Relaxed crystal structures

SrPo (P1), no spin, relaxed in r2SCAN:
{"group": "P1", "cell": {"a": 13.657, "b": 13.904, "c": 13.904, "alpha": 90.57, "beta": 89.99, "gamma": 90}, "sites": [["Sr", "1a", 0.165, 0.157, 0.152], ["Sr", "1a", -0.0845, -0.0609, 0.6255], ["Sr", "1a", -0.0832, 0.4328, 0.1201], ["Sr", "1a", 0.4176, -0.0674, 0.1283], ["Sr", "1a", -0.0879, 0.4384, 0.6198], ["Sr", "1a", 0.6606, -0.064, 0.3752], ["Sr", "1a", 0.4131, 0.4327, 0.1203], ["Sr", "1a", 0.4178, 0.4384, 0.6196], ["Sr", "1a", 0.4051, 0.1892, 0.8768], ["Sr", "1a", 0.1649, 0.6851, 0.1254], ["Sr", "1a", 0.6649, 0.1841, 0.1239], ["Sr", "1a", 0.6649, 0.6841, 0.1231], ["Sr", "1a", 0.1648, 0.1965, 0.6045], ["Sr", "1a", 0.165, 0.693, 0.6186], ["Sr", "1a", 0.6649, 0.1878, 0.6255], ["Sr", "1a", 0.665, 0.688, 0.6233], ["Sr", "1a", 0.1707, 0.9319, 0.3797], ["Sr", "1a", 0.1653, -0.0827, 0.8836], ["Sr", "1a", 0.912, -0.0674, 0.1262], ["Sr", "1a", 0.6647, -0.0617, 0.8751], ["Sr", "1a", 0.1652, 0.4385, 0.3725], ["Sr", "1a", 0.165, 0.4645, 0.8446], ["Sr", "1a", 0.6647, 0.4359, 0.3713], ["Sr", "1a", 0.6649, 0.4367, 0.8713], ["Sr", "1a", 0.9114, 0.1853, 0.3754], ["Sr", "1a", -0.0755, 0.1893, 0.8766], ["Sr", "1a", -0.0856, 0.6865, 0.3729], ["Sr", "1a", -0.0885, 0.6883, 0.8731], ["Sr", "1a", 0.4181, 0.1836, 0.3754], ["Sr", "1a", 0.4147, -0.061, 0.6247], ["Sr", "1a", 0.4157, 0.688, 0.3729], ["Sr", "1a", 0.4184, 0.6885, 0.8732], ["Po", "1a", 0.9141, 0.9358, -0.1234], ["Po", "1a", 0.1647, 0.1335, 0.8206], ["Po", "1a", 0.1656, 0.6867, 0.3731], ["Po", "1a", 0.6643, 0.1853, 0.3746], ["Po", "1a", 0.165, 0.6896, 0.8728], ["Po", "1a", 0.6648, 0.1875, 0.8747], ["Po", "1a", 0.6645, 0.6867, 0.3733], ["Po", "1a", 0.6649, 0.6875, 0.8731], ["Po", "1a", 0.1654, -0.0757, 0.1296], ["Po", "1a", 0.9143, 0.181, 0.1282], ["Po", "1a", 0.165, 0.4486, 0.1359], ["Po", "1a", 0.6649, 0.4344, 0.1216], ["Po", "1a", 0.1653, 0.1855, 0.3769], ["Po", "1a", 0.6644, -0.0624, 0.6242], ["Po", "1a", 0.165, 0.4422, 0.6118], ["Po", "1a", 0.6649, 0.4381, 0.6211], ["Po", "1a", 0.1653, 0.2841, -0.0284], ["Po", "1a", -0.0854, 0.684, 0.123], ["Po", "1a", 0.4157, 0.1805, 0.1288], ["Po", "1a", 0.4153, 0.6844, 0.1235], ["Po", "1a", -0.0859, 0.1894, 0.623], ["Po", "1a", -0.0846, 0.6883, 0.623], ["Po", "1a", 0.4156, 0.1888, 0.6225], ["Po", "1a", 0.4147, 0.6889, 0.6225], ["Po", "1a", -0.0842, -0.0641, 0.3754], ["Po", "1a", 0.1658, -0.0624, 0.6237], ["Po", "1a", 0.6643, -0.0661, 0.126], ["Po", "1a", 0.4157, -0.0641, 0.8771], ["Po", "1a", -0.0855, 0.4359, 0.3712], ["Po", "1a", -0.0857, 0.4409, 0.8683], ["Po", "1a", 0.4153, 0.4358, 0.3712], ["Po", "1a", 0.4156, 0.4411, 0.8682]]}

BaTe3 (P-421m), relaxed in r2SCANh:
{"group": "P-42_1m", "cell": {"a": 8.029, "c": 4.493}, "sites": [["Ba", "2a", 0, 0, 0], ["Te", "2c", 0, 0.5, 0.1363], ["Te", "4e", 0.2002, 0.7002, 0.4917]]}

ZrTe5 (Cmcm), relaxed in r2SCAN:
{"group": "Cmcm", "cell": {"a": 4.047, "b": 15.334, "c": 13.828}, "sites": [["Zr", "4c", 0, 0.3162, 0.25], ["Te", "4c", 0, 0.6715, 0.25], ["Te", "8f", 0, 0.9267, 0.1508], ["Te", "8f", 0, 0.2137, 0.4346]]}
